Relaxed structures from a DFT study of interstitial Fe inside the layer in free-standing monolayer 2H-MoSe2

They can include metastable forms and reference structures, such as a clean host or a free molecule. Learned potentials proposed many of the starting structures, and made any amorphous part.

A slab (FeMo36Se72, charge +1, net moment 3 μB), relaxed in HSE06:
109
Lattice="19.6876 0 0 -9.8438 17.05 0 0 0 19" pbc="T T F"
Se 6.577 1.898 7.846
Se 9.834 1.898 7.846
Se 8.205 4.741 7.847
Se -1.638 4.921 7.757
Se -3.295 7.628 7.848
Se 0.018 7.628 7.848
Se 3.292 7.586 7.846
Se 6.568 7.575 7.847
Se 9.842 7.576 7.847
Se 13.118 7.587 7.846
Se -4.915 10.423 7.842
Se -1.639 10.433 7.843
Se 1.637 10.422 7.842
Se 4.921 10.407 7.846
Se 11.49 10.408 7.846
Se -6.525 13.223 7.848
Se 3.247 13.222 7.847
Se -3.268 13.254 7.843
Se -0.01 13.254 7.843
Se -8.041 16.01 7.757
Se 4.764 16.01 7.757
Se -4.868 16.091 7.848
Se -1.639 16.096 7.842
Se 1.591 16.091 7.848
Se 0.027 1.909 7.891
Se 3.308 1.891 7.852
Se 13.102 1.89 7.851
Se 16.385 1.908 7.891
Se 4.93 4.74 7.853
Se 11.48 4.74 7.853
Se 1.652 4.759 7.852
Se 14.759 4.76 7.851
Se 8.205 10.412 7.853
Se 6.548 13.241 7.851
Se 9.861 13.241 7.852
Se 8.206 16.075 7.891
Mo 6.59 0.002 9.501
Mo 9.82 0.002 9.501
Fe 18.048 0.947 9.498
Mo 4.94 2.837 9.501
Mo 8.205 2.848 9.501
Mo 11.471 2.837 9.5
Mo 1.694 2.871 9.5
Mo 14.717 2.871 9.5
Mo -1.639 3.219 9.5
Mo -3.276 5.741 9.5
Mo -0.001 5.741 9.5
Mo 3.287 5.7 9.5
Mo 6.569 5.686 9.501
Mo 9.841 5.686 9.501
Mo 13.124 5.699 9.5
Mo -4.934 8.546 9.501
Mo 1.657 8.546 9.5
Mo 4.93 8.522 9.5
Mo 8.205 8.52 9.501
Mo 11.481 8.522 9.501
Mo -1.639 8.554 9.5
Mo -6.549 11.344 9.501
Mo 3.272 11.344 9.5
Mo -3.276 11.368 9.501
Mo -0.001 11.368 9.501
Mo 6.552 11.355 9.5
Mo 9.858 11.356 9.5
Mo 8.205 14.149 9.5
Mo -8.149 14.183 9.5
Mo -4.894 14.194 9.501
Mo -1.639 14.205 9.501
Mo 1.617 14.194 9.5
Mo 4.871 14.182 9.5
Mo -9.515 16.861 9.499
Mo 6.237 16.86 9.5
Mo -6.512 17.018 9.5
Mo 3.235 17.018 9.5
Se 0.026 1.908 11.108
Se 3.308 1.891 11.149
Se 13.103 1.89 11.148
Se 16.385 1.908 11.108
Se 4.93 4.74 11.148
Se 11.48 4.74 11.148
Se 1.652 4.759 11.149
Se 14.759 4.759 11.148
Se 8.205 10.412 11.148
Se 6.549 13.242 11.149
Se 9.861 13.242 11.149
Se 8.206 16.075 11.107
Se 6.576 1.898 11.155
Se 9.834 1.898 11.155
Se 8.205 4.741 11.154
Se -1.639 4.921 11.243
Se -3.295 7.628 11.153
Se 0.017 7.628 11.153
Se 3.292 7.586 11.155
Se 6.568 7.576 11.154
Se 9.842 7.576 11.154
Se 13.118 7.586 11.155
Se -4.915 10.423 11.16
Se -1.639 10.433 11.158
Se 1.637 10.422 11.159
Se 4.921 10.407 11.155
Se 11.489 10.408 11.155
Se -6.525 13.223 11.153
Se 3.247 13.222 11.153
Se -3.268 13.254 11.158
Se -0.01 13.254 11.158
Se -8.041 16.011 11.243
Se 4.764 16.01 11.243
Se -4.869 16.091 11.153
Se -1.639 16.096 11.16
Se 1.591 16.091 11.153

A slab (FeMo36Se72, charge +1, net moment 1 μB), relaxed in HSE06:
109
Lattice="19.6876 0 0 -9.8438 17.05 0 0 0 19" pbc="T T F"
Se 4.757 16.006 7.75
Se 6.575 1.896 7.845
Se 9.831 1.896 7.845
Se 8.203 4.739 7.846
Se -1.641 4.924 7.75
Se -3.298 7.628 7.848
Se 0.015 7.628 7.848
Se 3.29 7.586 7.845
Se 6.566 7.574 7.846
Se 9.839 7.574 7.846
Se 13.116 7.585 7.845
Se -4.917 10.421 7.841
Se -1.641 10.432 7.843
Se 1.634 10.421 7.841
Se 4.918 10.406 7.845
Se 11.488 10.406 7.845
Se -6.526 13.22 7.847
Se 3.244 13.22 7.848
Se -3.27 13.253 7.842
Se -0.013 13.253 7.842
Se -8.039 16.007 7.75
Se -4.87 16.089 7.847
Se -1.641 16.095 7.841
Se 1.587 16.09 7.848
Se 0.022 1.906 7.901
Se 3.307 1.889 7.85
Se 13.099 1.888 7.851
Se 16.386 1.904 7.902
Se 4.928 4.739 7.853
Se 11.478 4.738 7.853
Se 1.65 4.76 7.85
Se 14.756 4.759 7.851
Se 8.202 10.411 7.853
Se 6.545 13.239 7.851
Se 9.861 13.239 7.851
Se 8.203 16.076 7.902
Mo 6.588 0 9.5
Mo 9.817 0 9.5
Fe 18.047 0.945 9.496
Mo 4.938 2.835 9.5
Mo 8.203 2.847 9.5
Mo 11.468 2.834 9.5
Mo 1.696 2.872 9.499
Mo 14.711 2.871 9.5
Mo -1.64 3.235 9.5
Mo -3.277 5.74 9.5
Mo -0.005 5.741 9.5
Mo 3.284 5.7 9.5
Mo 6.567 5.685 9.5
Mo 9.839 5.685 9.5
Mo 13.122 5.699 9.5
Mo 1.655 8.546 9.5
Mo 4.927 8.52 9.5
Mo 8.203 8.518 9.5
Mo 11.478 8.52 9.5
Mo 14.751 8.546 9.5
Mo -1.641 8.554 9.5
Mo 3.269 11.342 9.5
Mo 13.136 11.342 9.5
Mo -3.279 11.367 9.5
Mo -0.004 11.367 9.5
Mo 6.548 11.354 9.5
Mo 9.857 11.354 9.5
Mo 8.203 14.143 9.5
Mo -8.151 14.181 9.5
Mo -4.896 14.192 9.5
Mo -1.641 14.203 9.5
Mo 1.614 14.192 9.5
Mo 4.868 14.181 9.5
Mo -9.503 16.852 9.499
Mo 6.22 16.85 9.5
Mo -6.514 17.016 9.499
Mo 3.232 17.015 9.5
Se 0.021 1.905 11.096
Se 3.307 1.889 11.149
Se 13.099 1.888 11.149
Se 16.387 1.903 11.096
Se 4.928 4.739 11.147
Se 11.478 4.738 11.147
Se 1.65 4.759 11.149
Se 14.757 4.759 11.149
Se 8.203 10.411 11.147
Se 6.545 13.239 11.149
Se 9.861 13.239 11.149
Se 8.203 16.077 11.096
Se 6.575 1.896 11.155
Se 9.831 1.896 11.155
Se 8.203 4.739 11.153
Se -3.298 7.628 11.153
Se 0.015 7.628 11.152
Se 3.29 7.586 11.155
Se 6.566 7.574 11.154
Se 9.839 7.574 11.154
Se 13.116 7.585 11.155
Se -4.917 10.421 11.159
Se -1.641 10.432 11.157
Se 1.634 10.421 11.159
Se 4.918 10.406 11.155
Se 11.488 10.406 11.155
Se -6.526 13.22 11.152
Se 3.244 13.22 11.153
Se -3.27 13.253 11.157
Se -0.013 13.253 11.157
Se -8.039 16.007 11.249
Se 4.757 16.007 11.25
Se -4.87 16.089 11.152
Se -1.641 16.095 11.159
Se 1.587 16.09 11.152
Se -1.641 4.924 11.25

A slab (FeMo36Se72, net moment 2 μB), relaxed in HSE06:
109
Lattice="19.6876 0 0 -9.8438 17.05 0 0 0 19" pbc="T T F"
Se 6.558 1.883 7.677
Se 9.85 1.886 7.679
Se 4.909 4.727 7.68
Se 8.206 4.733 7.655
Se 11.501 4.732 7.688
Se -3.275 7.565 7.74
Se -0.011 7.556 7.738
Se 3.269 7.578 7.677
Se 6.562 7.58 7.655
Se 9.851 7.581 7.662
Se 13.138 7.579 7.693
Se -4.916 10.422 7.701
Se -1.642 10.413 7.703
Se 1.635 10.42 7.689
Se 4.919 10.427 7.678
Se 8.209 10.435 7.688
Se 11.493 10.429 7.693
Se -6.57 13.272 7.741
Se -3.286 13.262 7.703
Se 0.003 13.262 7.696
Se 3.294 13.275 7.727
Se -4.945 16.103 7.739
Se -1.642 16.096 7.69
Se 1.659 16.105 7.727
Se 3.252 1.876 7.762
Se 13.15 1.885 7.765
Se -1.647 4.722 7.819
Se 1.611 4.718 7.762
Se 14.792 4.732 7.772
Se 6.568 13.286 7.764
Se 9.855 13.285 7.773
Se -8.218 16.103 7.82
Se 4.941 16.113 7.814
Se -0.065 1.855 8.043
Se 16.443 1.872 8.015
Se 8.203 16.146 8.016
Mo 6.575 0 9.347
Mo 9.832 0 9.344
Mo 4.947 2.839 9.347
Mo 8.202 2.843 9.315
Mo 3.292 5.705 9.347
Mo 6.568 5.685 9.306
Mo 9.84 5.685 9.312
Mo 1.648 8.534 9.346
Mo 4.923 8.522 9.315
Mo 8.204 8.519 9.312
Mo 11.484 8.524 9.328
Mo -0.001 11.368 9.346
Mo 3.276 11.355 9.344
Mo -1.639 14.205 9.346
Mo 11.457 2.843 9.352
Mo -3.278 5.722 9.445
Mo -0.003 5.705 9.439
Mo 13.113 5.705 9.362
Mo -4.925 8.539 9.359
Mo -1.641 8.542 9.376
Mo 6.551 11.341 9.351
Mo 9.857 11.344 9.362
Mo -6.552 11.355 9.359
Mo -3.276 11.369 9.353
Mo -8.167 14.191 9.446
Mo -4.906 14.198 9.376
Mo 1.627 14.2 9.364
Mo 4.896 14.197 9.429
Mo -6.544 17.035 9.44
Mo 3.259 17.031 9.429
Mo 1.718 2.885 9.459
Mo 14.691 2.888 9.464
Mo 8.207 14.119 9.464
Mo -1.669 3.018 9.642
Mo -9.703 16.936 9.643
Mo 6.425 16.971 9.642
Se 6.593 1.902 10.987
Se 9.811 1.9 10.987
Se 8.201 4.742 10.958
Se 4.953 4.753 10.976
Se 11.451 4.752 10.987
Se -3.296 7.646 11.043
Se 0.021 7.637 11.033
Se 3.304 7.599 10.986
Se 6.567 7.571 10.958
Se 9.835 7.572 10.964
Se 13.104 7.601 10.999
Se -4.913 10.423 11.009
Se -1.635 10.44 11.011
Se 1.64 10.421 10.996
Se 4.912 10.387 10.986
Se 8.201 10.381 10.987
Se 11.495 10.389 10.999
Se -6.51 13.213 11.044
Se 3.237 13.215 11.026
Se -3.26 13.254 11.011
Se -0.013 13.253 11.004
Se -4.858 16.09 11.034
Se -1.639 16.099 10.997
Se 1.579 16.086 11.026
Fe 18.067 0.959 11.107
Se 3.389 1.91 11.059
Se 13.015 1.905 11.058
Se 1.709 4.82 11.059
Se 14.704 4.821 11.07
Se 6.517 13.16 11.058
Se 9.887 13.164 11.07
Se -1.641 4.918 11.201
Se -8.044 16.01 11.203
Se 4.765 16.011 11.179
Se 16.086 2.02 11.334
Se 0.315 2.078 11.345
Se 8.154 15.763 11.333

A slab (FeMo36Se72, net moment 4 μB), relaxed in HSE06:
109
Lattice="19.6876 0 0 -9.8438 17.05 0 0 0 19" pbc="T T F"
Se 6.554 1.883 7.679
Se 9.848 1.886 7.681
Se 4.904 4.727 7.684
Se 8.202 4.732 7.657
Se 11.498 4.731 7.688
Se -3.276 7.567 7.74
Se -0.01 7.561 7.739
Se 3.266 7.578 7.681
Se 6.557 7.579 7.658
Se 9.847 7.58 7.661
Se 13.136 7.58 7.689
Se -4.916 10.424 7.699
Se -1.641 10.417 7.704
Se 1.636 10.423 7.694
Se 4.916 10.427 7.683
Se 8.205 10.433 7.689
Se 11.491 10.427 7.69
Se -6.571 13.272 7.738
Se -3.285 13.264 7.703
Se 0.005 13.265 7.701
Se 3.295 13.278 7.732
Se -4.945 16.104 7.737
Se -1.641 16.098 7.692
Se 1.663 16.108 7.733
Se 3.247 1.877 7.763
Se 13.151 1.886 7.764
Se -1.647 4.732 7.808
Se 1.606 4.719 7.765
Se 14.791 4.731 7.77
Se 6.565 13.285 7.766
Se 9.851 13.283 7.769
Se -8.217 16.102 7.811
Se 4.947 16.117 7.823
Se -0.07 1.854 8.034
Se 16.443 1.863 8.015
Se 8.193 16.14 8.008
Mo 6.574 0.001 9.348
Mo 9.833 0.002 9.348
Mo 4.943 2.838 9.349
Mo 8.2 2.843 9.317
Mo 6.564 5.684 9.309
Mo 9.837 5.685 9.312
Mo 4.92 8.522 9.319
Mo 8.201 8.518 9.313
Mo 11.482 8.523 9.325
Mo -0.001 11.371 9.349
Mo 3.276 11.357 9.349
Mo -1.639 14.208 9.348
Mo 11.457 2.844 9.352
Mo -3.28 5.721 9.443
Mo -0.007 5.71 9.44
Mo 3.288 5.704 9.351
Mo 13.112 5.706 9.358
Mo -4.928 8.54 9.357
Mo -1.642 8.545 9.376
Mo 1.646 8.537 9.35
Mo 6.55 11.341 9.354
Mo 9.856 11.342 9.359
Mo -6.554 11.356 9.356
Mo -3.277 11.371 9.352
Mo -8.171 14.191 9.441
Mo -4.908 14.199 9.375
Mo 1.63 14.202 9.37
Mo 4.898 14.197 9.434
Mo -6.548 17.034 9.437
Mo 3.262 17.038 9.433
Mo 1.709 2.882 9.46
Mo 14.693 2.888 9.463
Mo 8.207 14.12 9.463
Mo -1.67 3.032 9.626
Mo -9.711 16.927 9.63
Mo 6.444 16.97 9.65
Se 6.59 1.902 10.989
Se 9.81 1.902 10.989
Se 8.199 4.742 10.96
Se 4.949 4.752 10.979
Se 11.45 4.754 10.985
Se -3.299 7.646 11.041
Se 0.018 7.64 11.035
Se 3.3 7.598 10.991
Se 6.566 7.571 10.961
Se 9.834 7.571 10.964
Se 13.103 7.601 10.997
Se -4.916 10.425 11.007
Se -1.638 10.442 11.012
Se 1.638 10.423 11
Se 4.911 10.387 10.991
Se 8.201 10.38 10.987
Se 11.494 10.388 10.997
Se -6.514 13.214 11.04
Se 3.238 13.217 11.032
Se -3.262 13.255 11.011
Se -0.013 13.255 11.008
Se -4.863 16.09 11.032
Se -1.64 16.101 10.999
Se 1.582 16.09 11.03
Fe 18.058 0.96 11.135
Se 3.382 1.907 11.059
Se 13.017 1.91 11.06
Se 1.7 4.818 11.06
Se 14.703 4.823 11.066
Se 6.52 13.16 11.061
Se 9.888 13.162 11.067
Se -1.644 4.921 11.204
Se -8.051 16.01 11.198
Se 4.773 16.017 11.18
Se 16.09 2.038 11.336
Se 0.303 2.064 11.343
Se 8.174 15.762 11.329

A slab (FeMo36Se72, net moment 4 μB), relaxed in HSE06:
109
Lattice="19.6876 0 0 -9.8438 17.05 0 0 0 19" pbc="T T F"
Se -1.642 4.937 7.744
Se -8.03 16.001 7.745
Se 6.574 1.897 7.846
Se 9.834 1.898 7.847
Se 8.205 4.741 7.848
Se -3.293 7.643 7.844
Se 0.015 7.631 7.85
Se 3.289 7.586 7.846
Se 6.568 7.577 7.848
Se 9.844 7.578 7.848
Se 13.122 7.588 7.847
Se -4.911 10.426 7.841
Se -1.637 10.438 7.841
Se 1.635 10.422 7.841
Se 4.92 10.409 7.847
Se 11.492 10.411 7.847
Se -6.512 13.218 7.844
Se 3.239 13.218 7.846
Se -3.263 13.255 7.841
Se -0.013 13.254 7.842
Se 4.747 16.002 7.754
Se -4.868 16.089 7.85
Se -1.641 16.097 7.841
Se 1.583 16.087 7.846
Se 0.016 1.903 7.903
Se 3.301 1.887 7.853
Se 13.104 1.888 7.856
Se 16.374 1.89 7.9
Se 4.926 4.738 7.855
Se 11.486 4.74 7.854
Se 1.644 4.757 7.853
Se 14.77 4.767 7.855
Se 8.207 10.419 7.854
Se 6.546 13.246 7.856
Se 9.873 13.249 7.855
Se 8.184 16.077 7.9
Mo 6.59 0.001 9.5
Mo 9.816 0.001 9.5
Fe 18.061 0.956 9.502
Mo 4.936 2.833 9.5
Mo 8.203 2.848 9.5
Mo 11.469 2.838 9.5
Mo 1.694 2.873 9.5
Mo 14.723 2.871 9.5
Mo -1.671 3.257 9.5
Mo -0.008 5.745 9.5
Mo 3.281 5.7 9.5
Mo 6.568 5.686 9.5
Mo 9.843 5.686 9.5
Mo 13.127 5.703 9.5
Mo -3.262 5.77 9.5
Mo 1.655 8.548 9.5
Mo 4.927 8.521 9.5
Mo 8.205 8.523 9.5
Mo 11.484 8.524 9.5
Mo -4.931 8.553 9.5
Mo -1.641 8.565 9.5
Mo -6.542 11.345 9.5
Mo 3.267 11.342 9.5
Mo -3.272 11.372 9.5
Mo -0.002 11.37 9.5
Mo 6.551 11.355 9.5
Mo 9.862 11.358 9.5
Mo -8.118 14.181 9.5
Mo -4.887 14.188 9.5
Mo -1.639 14.205 9.5
Mo 1.609 14.19 9.5
Mo 4.853 14.179 9.5
Mo 8.206 14.156 9.5
Mo -9.5 16.815 9.5
Mo 6.219 16.851 9.5
Mo -6.514 17.012 9.5
Mo 3.223 17.005 9.5
Se 0.016 1.903 11.098
Se 3.301 1.887 11.147
Se 13.104 1.888 11.144
Se 16.374 1.89 11.1
Se 4.926 4.738 11.145
Se 11.486 4.74 11.145
Se 1.644 4.757 11.147
Se 14.77 4.767 11.144
Se 8.207 10.419 11.145
Se 6.546 13.246 11.144
Se 9.873 13.249 11.144
Se 8.184 16.076 11.1
Se 6.574 1.897 11.154
Se 9.833 1.898 11.153
Se 8.205 4.741 11.151
Se -3.293 7.643 11.156
Se 0.015 7.631 11.15
Se 3.289 7.586 11.154
Se 6.568 7.577 11.151
Se 9.844 7.578 11.151
Se 13.122 7.588 11.153
Se -4.911 10.426 11.159
Se -1.637 10.438 11.159
Se 1.635 10.422 11.158
Se 4.92 10.408 11.153
Se 11.492 10.411 11.153
Se -6.512 13.218 11.156
Se 3.239 13.218 11.153
Se -3.263 13.255 11.159
Se -0.013 13.254 11.158
Se 4.747 16.002 11.246
Se -4.868 16.089 11.15
Se -1.641 16.097 11.158
Se 1.583 16.087 11.153
Se -1.643 4.937 11.256
Se -8.03 16 11.255

A slab (FeMo36Se72, net moment 2 μB), relaxed in HSE06:
109
Lattice="19.6876 0 0 -9.8438 17.05 0 0 0 19" pbc="T T F"
Se 6.558 1.884 7.677
Se 9.851 1.888 7.678
Se 4.909 4.73 7.681
Se 8.207 4.735 7.656
Se 11.503 4.733 7.689
Se -3.275 7.566 7.743
Se -0.01 7.559 7.74
Se 3.27 7.579 7.679
Se 6.562 7.582 7.657
Se 9.852 7.582 7.664
Se 13.139 7.58 7.695
Se -4.916 10.423 7.702
Se -1.642 10.414 7.704
Se 1.635 10.421 7.691
Se 4.919 10.428 7.681
Se 8.209 10.436 7.69
Se 11.493 10.429 7.695
Se -6.57 13.273 7.742
Se -3.286 13.263 7.704
Se 0.003 13.263 7.697
Se 3.293 13.275 7.728
Se -4.946 16.104 7.738
Se -1.642 16.098 7.689
Se 1.66 16.106 7.728
Se 3.252 1.878 7.762
Se 13.153 1.886 7.765
Se -1.646 4.725 7.82
Se 1.611 4.721 7.764
Se 14.794 4.732 7.775
Se 6.567 13.286 7.766
Se 9.855 13.285 7.774
Se -8.22 16.105 7.822
Se 4.942 16.113 7.815
Se -0.064 1.857 8.042
Se 16.448 1.87 8.021
Se 8.203 16.143 8.014
Mo 6.575 0.002 9.347
Mo 9.832 0.001 9.344
Mo 4.948 2.841 9.347
Mo 8.203 2.844 9.315
Mo 3.293 5.706 9.348
Mo 6.568 5.686 9.307
Mo 9.84 5.686 9.313
Mo 1.648 8.536 9.349
Mo 4.923 8.523 9.317
Mo 8.204 8.52 9.314
Mo 11.485 8.524 9.33
Mo -0.001 11.369 9.347
Mo 3.276 11.356 9.345
Mo -1.639 14.207 9.346
Mo 11.458 2.844 9.352
Mo -3.277 5.722 9.449
Mo -0.002 5.708 9.442
Mo 13.114 5.705 9.363
Mo -4.925 8.54 9.361
Mo -1.64 8.544 9.378
Mo 6.552 11.342 9.354
Mo 9.857 11.345 9.364
Mo -6.552 11.357 9.361
Mo -3.276 11.37 9.354
Mo -8.167 14.192 9.447
Mo -4.907 14.2 9.377
Mo 1.627 14.2 9.365
Mo 4.894 14.197 9.43
Mo -6.545 17.037 9.44
Mo 3.26 17.033 9.429
Mo 1.718 2.887 9.46
Mo 14.693 2.888 9.466
Mo 8.207 14.12 9.466
Mo -1.662 3.023 9.642
Mo -9.708 16.937 9.645
Mo 6.428 16.963 9.642
Se 6.593 1.903 10.987
Se 9.812 1.901 10.987
Se 8.202 4.743 10.959
Se 4.954 4.754 10.977
Se 11.451 4.752 10.988
Se -3.296 7.647 11.046
Se 0.022 7.64 11.035
Se 3.304 7.6 10.989
Se 6.568 7.572 10.96
Se 9.835 7.572 10.966
Se 13.105 7.601 11.001
Se -4.913 10.425 11.011
Se -1.635 10.442 11.013
Se 1.639 10.423 10.998
Se 4.912 10.388 10.988
Se 8.201 10.382 10.989
Se 11.495 10.389 11.001
Se -6.51 13.215 11.045
Se 3.236 13.216 11.027
Se -3.26 13.256 11.012
Se -0.013 13.255 11.005
Se -4.859 16.092 11.033
Se -1.639 16.101 10.996
Se 1.579 16.087 11.026
Fe 18.063 0.964 11.109
Se 3.39 1.912 11.059
Se 13.016 1.906 11.059
Se 1.709 4.821 11.061
Se 14.705 4.821 11.072
Se 6.517 13.161 11.06
Se 9.888 13.165 11.072
Se -1.64 4.92 11.205
Se -8.046 16.012 11.201
Se 4.765 16.012 11.179
Se 16.083 2.018 11.339
Se 0.319 2.071 11.344
Se 8.158 15.766 11.334

A slab (FeMo36Se72, charge -1, net moment 1 μB), relaxed in r2SCAN+rVV10:
109
Lattice="19.822 0 0 -9.911 17.1663 0 0 0 19" pbc="T T F"
Se 0.11 2.315 7.593
Se 7.961 15.914 7.592
Se 16.488 1.925 7.79
Se -1.658 4.969 7.813
Se 4.779 16.118 7.813
Se 3.355 1.889 7.944
Se 9.896 1.902 7.949
Se 13.179 1.896 7.891
Se 11.556 4.773 7.941
Se 14.859 4.806 7.891
Se 1.703 4.866 7.929
Se 13.212 7.646 7.949
Se -3.312 7.695 7.935
Se 0.014 7.702 7.942
Se 3.248 13.303 7.942
Se 6.548 13.259 7.929
Se 9.953 13.317 7.944
Se 1.591 16.187 7.936
Se 6.622 1.905 7.966
Se 4.974 4.777 7.969
Se 8.261 4.77 7.968
Se 6.61 7.628 7.983
Se 9.911 7.627 7.968
Se 3.317 7.657 7.973
Se -4.95 10.504 7.963
Se -1.655 10.516 7.965
Se 1.641 10.497 7.972
Se 4.939 10.466 7.973
Se 8.261 10.471 7.969
Se 11.572 10.48 7.965
Se -6.583 13.334 7.974
Se -0.023 13.343 7.965
Se -3.301 13.351 7.973
Se -8.188 16.172 7.962
Se -4.928 16.201 7.974
Se -1.661 16.202 7.963
Fe 18.565 0.726 8.449
Mo -1.622 3.071 9.395
Mo 6.44 17.036 9.395
Mo 1.695 2.911 9.527
Mo 14.864 2.863 9.501
Mo 8.238 14.243 9.527
Mo 6.626 -0.002 9.627
Mo 4.972 2.862 9.617
Mo 8.268 2.861 9.621
Mo 11.565 2.853 9.582
Mo 6.618 5.721 9.633
Mo 9.919 5.718 9.617
Mo 13.223 5.724 9.582
Mo -3.298 5.767 9.555
Mo -0.009 5.784 9.564
Mo 3.324 5.754 9.62
Mo -4.959 8.598 9.611
Mo -1.652 8.611 9.612
Mo 1.656 8.602 9.63
Mo 4.957 8.583 9.643
Mo 8.265 8.575 9.633
Mo 11.567 8.576 9.621
Mo -6.597 11.43 9.627
Mo -3.303 11.449 9.632
Mo -0.008 11.449 9.633
Mo 3.289 11.432 9.63
Mo 6.591 11.411 9.621
Mo 9.919 11.431 9.617
Mo -8.228 14.282 9.63
Mo -4.939 14.296 9.638
Mo -1.655 14.303 9.632
Mo 1.628 14.292 9.612
Mo 4.898 14.283 9.564
Mo 3.268 17.14 9.556
Mo -6.571 17.151 9.63
Mo -0.014 17.162 9.612
Mo -9.75 17.075 9.667
Se 16.586 1.869 11.018
Se -0.01 1.962 11.106
Se 8.208 16.195 11.106
Se 3.283 1.927 11.243
Se 13.259 1.901 11.196
Se 14.894 4.734 11.196
Se -1.655 4.801 11.213
Se 1.64 4.777 11.221
Se 11.59 4.753 11.249
Se 6.594 13.359 11.221
Se 9.884 13.36 11.243
Se 4.926 16.2 11.214
Se 6.616 1.911 11.281
Se 9.933 1.908 11.264
Se 4.958 4.766 11.281
Se 8.275 4.764 11.282
Se -3.307 7.63 11.253
Se -0.005 7.64 11.266
Se 3.301 7.636 11.296
Se 6.616 7.625 11.295
Se 9.923 7.618 11.282
Se 13.225 7.61 11.264
Se -4.952 10.483 11.287
Se -1.656 10.493 11.289
Se 1.643 10.496 11.295
Se 4.949 10.491 11.296
Se 8.263 10.49 11.281
Se 11.565 10.482 11.281
Se -6.593 13.326 11.288
Se -3.297 13.348 11.297
Se -0.004 13.354 11.289
Se 3.292 13.351 11.267
Se -4.926 16.213 11.288
Se -1.643 16.214 11.287
Se 1.65 16.215 11.253
Se -8.123 16.134 11.408

A slab (FeMo36Se72, charge -1, net moment 3 μB), relaxed in r2SCAN+rVV10:
109
Lattice="19.822 0 0 -9.911 17.1663 0 0 0 19" pbc="T T F"
Se -1.653 4.988 7.741
Se -8.07 16.101 7.742
Se 4.768 16.103 7.75
Se 0.058 1.941 7.787
Se 16.452 1.937 7.8
Se 8.253 16.139 7.801
Se 3.337 1.892 7.856
Se 6.62 1.906 7.876
Se 9.896 1.905 7.878
Se 13.177 1.89 7.861
Se 1.657 4.804 7.855
Se 4.96 4.77 7.88
Se 8.26 4.77 7.882
Se 11.562 4.77 7.879
Se 14.868 4.809 7.862
Se 3.309 7.64 7.876
Se 6.61 7.628 7.882
Se 9.911 7.628 7.882
Se 13.212 7.643 7.876
Se -3.315 7.702 7.867
Se 0.013 7.695 7.871
Se -4.943 10.497 7.874
Se -1.65 10.513 7.875
Se 1.642 10.494 7.876
Se 4.947 10.477 7.878
Se 8.261 10.487 7.879
Se 11.574 10.48 7.876
Se -6.55 13.305 7.867
Se -3.283 13.341 7.875
Se -0.018 13.34 7.877
Se 3.251 13.305 7.876
Se 6.575 13.327 7.862
Se 9.947 13.331 7.862
Se -4.892 16.19 7.871
Se -1.653 16.201 7.876
Se 1.587 16.189 7.875
Fe 18.177 0.957 9.092
Mo 1.691 2.883 9.483
Mo 4.965 2.85 9.527
Mo 8.257 2.863 9.539
Mo 11.548 2.854 9.527
Mo 14.824 2.882 9.49
Mo -1.674 3.247 9.462
Mo 3.3 5.734 9.527
Mo 6.609 5.722 9.537
Mo 9.912 5.721 9.537
Mo 13.218 5.738 9.526
Mo -3.272 5.803 9.513
Mo -0.018 5.785 9.51
Mo -4.962 8.61 9.537
Mo -1.653 8.624 9.535
Mo 1.662 8.605 9.537
Mo 4.957 8.579 9.539
Mo 8.26 8.583 9.537
Mo 11.564 8.583 9.538
Mo -6.586 11.424 9.537
Mo -3.296 11.448 9.543
Mo -0.005 11.446 9.544
Mo 3.287 11.419 9.54
Mo 6.595 11.433 9.527
Mo 9.927 11.437 9.526
Mo -8.173 14.291 9.513
Mo -4.92 14.283 9.535
Mo -1.652 14.299 9.544
Mo 1.616 14.284 9.539
Mo 4.883 14.286 9.519
Mo 8.257 14.256 9.491
Mo -9.588 16.954 9.464
Mo 6.277 16.974 9.469
Mo -6.561 17.118 9.511
Mo 3.252 17.112 9.519
Mo -3.279 17.163 9.537
Mo -0.029 17.163 9.539
Se -0.039 1.885 11.003
Se 16.528 1.892 11.026
Se 8.252 16.227 11.027
Se 3.294 1.896 11.162
Se 6.607 1.908 11.194
Se 9.907 1.91 11.195
Se 13.215 1.896 11.164
Se 1.638 4.764 11.162
Se 4.948 4.763 11.182
Se 8.26 4.77 11.195
Se 11.573 4.765 11.182
Se 14.884 4.776 11.161
Se 3.305 7.627 11.195
Se 6.61 7.627 11.195
Se 9.911 7.629 11.193
Se 13.215 7.631 11.193
Se -3.311 7.676 11.191
Se 0.009 7.667 11.186
Se -4.947 10.494 11.205
Se -1.651 10.504 11.207
Se 1.646 10.49 11.206
Se 4.956 10.485 11.195
Se 8.262 10.499 11.182
Se 11.566 10.489 11.193
Se -6.57 13.321 11.191
Se -3.291 13.345 11.207
Se -0.013 13.343 11.208
Se 3.27 13.319 11.192
Se 6.599 13.356 11.164
Se 9.927 13.361 11.161
Se -4.918 16.2 11.186
Se -1.655 16.206 11.206
Se 1.608 16.199 11.192
Se -1.651 4.922 11.254
Se -8.125 16.135 11.255
Se 4.818 16.133 11.259
